Relaxed structures from a DFT study of the reaction SiHCl3(g) → SiHCl2* + Cl* (dissociative adsorption; SiHCl2 goes to the Si atom and Cl to the Sb atom) at the two atoms of one dimer (bare Si and bare Sb) on otherwise H-covered Si(001)-2×1

They can include metastable forms and reference structures, such as a clean host or a free molecule. Learned potentials proposed many of the starting structures, and made any amorphous part.

A slab (Cl3H47SbSi112, net moment 1 μB), relaxed in r2SCAN+rVV10 with the first 64 atoms held:
163
Lattice="15.3748 0 0 0 15.3748 0 0 0 27.5" pbc="T T F"
H 1.922 0.789 6
H 5.766 0.789 6
H 9.609 0.789 6
H 13.453 0.789 6
H 1.922 3.055 6
H 5.766 3.055 6
H 9.609 3.055 6
H 13.453 3.055 6
H 1.922 4.633 6
H 5.766 4.633 6
H 9.609 4.633 6
H 13.453 4.633 6
H 1.922 6.899 6
H 5.766 6.899 6
H 9.609 6.899 6
H 13.453 6.899 6
H 1.922 8.476 6
H 5.766 8.476 6
H 9.609 8.476 6
H 13.453 8.476 6
H 1.922 10.742 6
H 5.766 10.742 6
H 9.609 10.742 6
H 13.453 10.742 6
H 1.922 12.32 6
H 5.766 12.32 6
H 9.609 12.32 6
H 13.453 12.32 6
H 1.922 14.586 6
H 5.766 14.586 6
H 9.609 14.586 6
H 13.453 14.586 6
Si 1.922 1.922 6.968
Si 5.766 1.922 6.968
Si 9.609 1.922 6.968
Si 13.453 1.922 6.968
Si 1.922 5.766 6.968
Si 5.766 5.766 6.968
Si 9.609 5.766 6.968
Si 13.453 5.766 6.968
Si 1.922 9.609 6.968
Si 5.766 9.609 6.968
Si 9.609 9.609 6.968
Si 13.453 9.609 6.968
Si 1.922 13.453 6.968
Si 5.766 13.453 6.968
Si 9.609 13.453 6.968
Si 13.453 13.453 6.968
Si 0 1.922 8.327
Si 3.844 1.922 8.327
Si 7.687 1.922 8.327
Si 11.531 1.922 8.327
Si 0 5.766 8.327
Si 3.844 5.766 8.327
Si 7.687 5.766 8.327
Si 11.531 5.766 8.327
Si 0 9.609 8.327
Si 3.844 9.609 8.327
Si 7.687 9.609 8.327
Si 11.531 9.609 8.327
Si 0 13.453 8.327
Si 3.844 13.453 8.327
Si 7.687 13.453 8.327
Si 11.531 13.453 8.327
Si 3.873 0 9.682
Si 7.65 0 9.679
Si 11.562 0 9.684
Si 15.342 0 9.682
Si 3.873 3.843 9.68
Si 7.652 3.842 9.68
Si 11.561 3.844 9.683
Si 15.348 3.841 9.678
Si 3.876 7.687 9.684
Si 7.66 7.687 9.688
Si 11.564 7.687 9.685
Si 15.345 7.688 9.687
Si 3.873 11.532 9.68
Si 7.653 11.532 9.681
Si 11.561 11.53 9.683
Si 15.349 11.534 9.678
Si 9.601 0 10.948
Si 1.92 0 10.956
Si 1.922 3.842 10.957
Si 9.606 3.829 10.955
Si 1.924 7.687 10.961
Si 9.615 7.686 10.969
Si 1.923 11.533 10.957
Si 9.607 11.544 10.956
Si 5.763 0 11.117
Si 13.455 0.001 11.12
Si 5.761 3.834 11.113
Si 13.457 3.83 11.111
Si 5.77 7.687 11.121
Si 13.452 7.688 11.126
Si 5.762 11.541 11.114
Si 13.458 11.545 11.11
Si 1.919 1.921 12.27
Si 9.6 1.911 12.259
Si 1.926 5.763 12.271
Si 9.6 5.755 12.255
Si 1.927 9.612 12.271
Si 9.601 9.617 12.257
Si 1.92 13.454 12.27
Si 9.6 13.463 12.258
Si 5.759 1.917 12.517
Si 13.455 1.919 12.523
Si 13.494 5.747 12.504
Si 5.752 5.755 12.504
Si 5.753 9.619 12.505
Si 13.496 9.629 12.503
Si 5.76 13.458 12.517
Si 13.455 13.457 12.521
Si 7.789 1.905 13.749
Si 11.413 1.889 13.741
Si 11.449 5.568 13.681
Si 7.783 5.714 13.741
Si 7.783 9.66 13.743
Si 11.452 9.808 13.681
Si 7.792 13.469 13.75
Si 11.413 13.488 13.738
Si 0.109 1.92 13.765
Si 3.732 1.919 13.761
Si 0.124 5.761 13.777
Si 3.738 5.76 13.765
Si 0.125 9.615 13.778
Si 3.738 9.615 13.765
Si 0.109 13.455 13.764
Si 3.733 13.456 13.761
Si 8.208 7.686 14.912
Si 0.718 0 14.983
Si 3.125 0 14.981
Si 8.4 -0.001 14.973
Si 10.8 0 14.97
Si 0.724 3.835 14.99
Si 3.132 3.838 14.984
Si 8.393 3.811 14.976
Si 10.79 3.758 14.988
Si 0.736 7.689 14.985
Si 3.143 7.688 14.977
Sb 10.844 7.686 15.018
Si 0.725 11.54 14.99
Si 3.132 11.537 14.984
Si 8.396 11.564 14.977
Si 10.792 11.619 14.985
H 0.182 -0.001 16.377
H 3.661 0 16.375
H 7.854 0 16.363
H 0.19 3.838 16.384
H 3.67 3.84 16.377
H 7.852 3.832 16.367
H 11.35 3.787 16.369
H 0.228 7.687 16.386
H 3.669 7.688 16.374
H 0.191 11.539 16.385
H 3.67 11.537 16.377
H 7.857 11.543 16.369
H 11.355 11.59 16.365
H 11.353 15.373 16.357
Cl 7.444 7.686 16.85
Si 11.938 7.66 17.341
Cl 13.124 6.003 17.461
Cl 13.091 9.338 17.511
H 10.966 7.633 18.448

A slab (Cl3H47SbSi112, net moment 1 μB), relaxed in r2SCAN+rVV10 with the first 64 atoms held:
163
Lattice="15.3748 0 0 0 15.3748 0 0 0 27.5" pbc="T T F"
H 1.922 0.789 6
H 5.766 0.789 6
H 9.609 0.789 6
H 13.453 0.789 6
H 1.922 3.055 6
H 5.766 3.055 6
H 9.609 3.055 6
H 13.453 3.055 6
H 1.922 4.633 6
H 5.766 4.633 6
H 9.609 4.633 6
H 13.453 4.633 6
H 1.922 6.899 6
H 5.766 6.899 6
H 9.609 6.899 6
H 13.453 6.899 6
H 1.922 8.476 6
H 5.766 8.476 6
H 9.609 8.476 6
H 13.453 8.476 6
H 1.922 10.742 6
H 5.766 10.742 6
H 9.609 10.742 6
H 13.453 10.742 6
H 1.922 12.32 6
H 5.766 12.32 6
H 9.609 12.32 6
H 13.453 12.32 6
H 1.922 14.586 6
H 5.766 14.586 6
H 9.609 14.586 6
H 13.453 14.586 6
Si 1.922 1.922 6.968
Si 5.766 1.922 6.968
Si 9.609 1.922 6.968
Si 13.453 1.922 6.968
Si 1.922 5.766 6.968
Si 5.766 5.766 6.968
Si 9.609 5.766 6.968
Si 13.453 5.766 6.968
Si 1.922 9.609 6.968
Si 5.766 9.609 6.968
Si 9.609 9.609 6.968
Si 13.453 9.609 6.968
Si 1.922 13.453 6.968
Si 5.766 13.453 6.968
Si 9.609 13.453 6.968
Si 13.453 13.453 6.968
Si 0 1.922 8.327
Si 3.844 1.922 8.327
Si 7.687 1.922 8.327
Si 11.531 1.922 8.327
Si 0 5.766 8.327
Si 3.844 5.766 8.327
Si 7.687 5.766 8.327
Si 11.531 5.766 8.327
Si 0 9.609 8.327
Si 3.844 9.609 8.327
Si 7.687 9.609 8.327
Si 11.531 9.609 8.327
Si 0 13.453 8.327
Si 3.844 13.453 8.327
Si 7.687 13.453 8.327
Si 11.531 13.453 8.327
Si 3.875 0 9.683
Si 7.652 0 9.681
Si 11.562 0 9.685
Si 15.343 0 9.682
Si 3.874 3.843 9.681
Si 7.654 3.843 9.683
Si 11.561 3.844 9.683
Si 15.349 3.841 9.678
Si 3.877 7.687 9.684
Si 7.657 7.686 9.686
Si 11.563 7.687 9.683
Si 15.346 7.687 9.684
Si 3.872 11.532 9.681
Si 7.649 11.534 9.679
Si 11.56 11.531 9.682
Si 15.349 11.534 9.677
Si 1.921 0 10.956
Si 9.603 -0.001 10.953
Si 1.923 3.841 10.957
Si 9.608 3.831 10.958
Si 1.924 7.686 10.96
Si 9.612 7.686 10.963
Si 1.922 11.533 10.957
Si 9.603 11.55 10.95
Si 5.765 -0.001 11.121
Si 13.456 0 11.12
Si 5.762 3.834 11.116
Si 13.457 3.829 11.11
Si 5.77 7.687 11.124
Si 13.454 7.686 11.12
Si 5.759 11.542 11.115
Si 13.457 11.546 11.107
Si 9.589 9.62 12.241
Si 1.921 1.92 12.27
Si 9.603 1.913 12.263
Si 1.928 5.764 12.271
Si 9.603 5.76 12.258
Si 1.925 9.611 12.269
Si 1.921 13.454 12.27
Si 9.604 13.461 12.264
Si 5.762 1.918 12.522
Si 13.455 1.918 12.522
Si 13.495 5.747 12.498
Si 5.753 5.756 12.509
Si 5.749 9.619 12.507
Si 13.492 9.626 12.493
Si 5.763 13.456 12.522
Si 13.455 13.456 12.521
Si 11.417 1.889 13.744
Si 11.455 5.571 13.682
Si 7.787 5.716 13.744
Si 7.782 9.661 13.739
Si 11.441 9.792 13.656
Si 11.418 13.48 13.747
Si 0.11 1.919 13.764
Si 3.733 1.919 13.763
Si 7.794 1.908 13.755
Si 0.124 5.759 13.773
Si 3.735 5.761 13.769
Si 0.12 9.614 13.771
Si 3.732 9.613 13.768
Si 0.109 13.455 13.762
Si 3.733 13.455 13.763
Si 7.796 13.465 13.757
Si 8.191 7.69 14.918
Si 0.718 0 14.982
Si 3.125 0 14.982
Si 8.403 -0.001 14.976
Si 0.721 3.835 14.989
Si 3.129 3.838 14.986
Si 8.402 3.814 14.982
Si 10.801 3.761 14.991
Si 0.724 7.688 14.981
Si 3.133 7.687 14.983
Sb 10.834 7.692 15.018
Si 0.72 11.538 14.985
Si 3.128 11.536 14.985
Si 8.403 11.558 14.983
Si 10.802 11.597 14.981
Si 10.804 15.372 14.974
H 3.66 0 16.376
H 7.858 -0.001 16.367
H 11.355 -0.001 16.361
H 0.183 3.841 16.382
H 3.666 3.84 16.379
H 7.861 3.837 16.373
H 11.372 3.801 16.368
H 0.192 7.689 16.378
H 3.657 7.689 16.38
H 0.181 11.531 16.378
H 3.663 11.534 16.379
H 7.865 11.533 16.374
H 11.383 11.531 16.357
H 0.18 15.373 16.376
Cl 7.38 7.691 16.83
H 13.115 8.983 17.074
Si 12.036 7.992 17.261
Cl 12.872 6.222 17.832
Cl 10.746 8.678 18.679

A slab (Cl3H47SbSi112, net moment 1 μB), relaxed in r2SCAN+rVV10 with the first 64 atoms held:
163
Lattice="15.3748 0 0 0 15.3748 0 0 0 27.5" pbc="T T F"
H 1.922 0.789 6
H 5.766 0.789 6
H 9.609 0.789 6
H 13.453 0.789 6
H 1.922 3.055 6
H 5.766 3.055 6
H 9.609 3.055 6
H 13.453 3.055 6
H 1.922 4.633 6
H 5.766 4.633 6
H 9.609 4.633 6
H 13.453 4.633 6
H 1.922 6.899 6
H 5.766 6.899 6
H 9.609 6.899 6
H 13.453 6.899 6
H 1.922 8.476 6
H 5.766 8.476 6
H 9.609 8.476 6
H 13.453 8.476 6
H 1.922 10.742 6
H 5.766 10.742 6
H 9.609 10.742 6
H 13.453 10.742 6
H 1.922 12.32 6
H 5.766 12.32 6
H 9.609 12.32 6
H 13.453 12.32 6
H 1.922 14.586 6
H 5.766 14.586 6
H 9.609 14.586 6
H 13.453 14.586 6
Si 1.922 1.922 6.968
Si 5.766 1.922 6.968
Si 9.609 1.922 6.968
Si 13.453 1.922 6.968
Si 1.922 5.766 6.968
Si 5.766 5.766 6.968
Si 9.609 5.766 6.968
Si 13.453 5.766 6.968
Si 1.922 9.609 6.968
Si 5.766 9.609 6.968
Si 9.609 9.609 6.968
Si 13.453 9.609 6.968
Si 1.922 13.453 6.968
Si 5.766 13.453 6.968
Si 9.609 13.453 6.968
Si 13.453 13.453 6.968
Si 0 1.922 8.327
Si 3.844 1.922 8.327
Si 7.687 1.922 8.327
Si 11.531 1.922 8.327
Si 0 5.766 8.327
Si 3.844 5.766 8.327
Si 7.687 5.766 8.327
Si 11.531 5.766 8.327
Si 0 9.609 8.327
Si 3.844 9.609 8.327
Si 7.687 9.609 8.327
Si 11.531 9.609 8.327
Si 0 13.453 8.327
Si 3.844 13.453 8.327
Si 7.687 13.453 8.327
Si 11.531 13.453 8.327
Si 3.875 0 9.683
Si 7.649 0 9.679
Si 11.562 0 9.684
Si 15.344 0 9.681
Si 3.873 3.842 9.68
Si 7.652 3.843 9.682
Si 11.561 3.845 9.683
Si 15.348 3.842 9.679
Si 3.878 7.687 9.684
Si 7.659 7.687 9.689
Si 11.564 7.688 9.685
Si 15.345 7.687 9.686
Si 3.873 11.532 9.68
Si 7.651 11.532 9.681
Si 11.56 11.53 9.683
Si 15.348 11.533 9.678
Si 9.6 0 10.948
Si 1.921 0 10.956
Si 1.923 3.841 10.956
Si 9.608 3.832 10.956
Si 1.925 7.687 10.959
Si 9.614 7.688 10.97
Si 1.922 11.533 10.956
Si 9.606 11.543 10.956
Si 5.765 0 11.121
Si 13.457 0.001 11.117
Si 5.759 3.832 11.114
Si 13.455 3.831 11.111
Si 5.771 7.688 11.126
Si 13.452 7.688 11.124
Si 5.759 11.543 11.114
Si 13.455 11.543 11.11
Si 1.921 1.92 12.27
Si 9.6 1.913 12.259
Si 1.928 5.763 12.269
Si 9.602 5.758 12.26
Si 1.927 9.611 12.269
Si 9.597 9.618 12.26
Si 1.922 13.454 12.27
Si 9.6 13.462 12.258
Si 5.763 1.918 12.522
Si 13.457 1.918 12.519
Si 13.491 5.749 12.503
Si 5.75 5.752 12.505
Si 5.75 9.622 12.508
Si 13.49 9.627 12.503
Si 5.763 13.457 12.522
Si 13.457 13.458 12.517
Si 11.417 1.887 13.736
Si 11.451 5.567 13.689
Si 7.782 5.711 13.739
Si 7.778 9.661 13.745
Si 11.449 9.804 13.686
Si 11.416 13.486 13.733
Si 0.11 1.919 13.764
Si 3.733 1.919 13.763
Si 7.794 1.909 13.756
Si 0.124 5.759 13.77
Si 3.735 5.761 13.769
Si 0.122 9.615 13.772
Si 3.733 9.614 13.769
Si 0.109 13.456 13.762
Si 3.734 13.455 13.763
Si 7.796 13.465 13.756
Si 8.18 7.683 14.91
Si 0.717 0 14.983
Si 3.125 0 14.983
Si 0.722 3.835 14.987
Si 3.129 3.838 14.986
Si 8.404 3.815 14.985
Si 10.804 3.753 14.99
Si 0.724 7.687 14.98
Si 3.134 7.687 14.984
Sb 10.816 7.688 15.043
Si 0.722 11.539 14.986
Si 3.129 11.537 14.986
Si 8.406 11.561 14.988
Si 10.806 11.621 14.987
Si 8.405 15.373 14.975
Si 10.805 15.373 14.968
H 3.66 -0.001 16.377
H 7.863 -0.001 16.367
H 0.182 3.844 16.38
H 3.665 3.84 16.379
H 7.865 3.837 16.376
H 11.395 3.779 16.359
H 0.187 7.684 16.375
H 3.658 7.687 16.381
H 0.183 11.534 16.379
H 3.664 11.535 16.379
H 7.867 11.542 16.379
H 11.402 11.593 16.354
H 0.18 15.373 16.377
H 11.36 15.372 16.354
Cl 7.357 7.668 16.82
Si 11.451 7.793 17.527
H 12.903 7.985 17.717
Cl 10.889 6.056 18.432
Cl 10.463 9.371 18.36
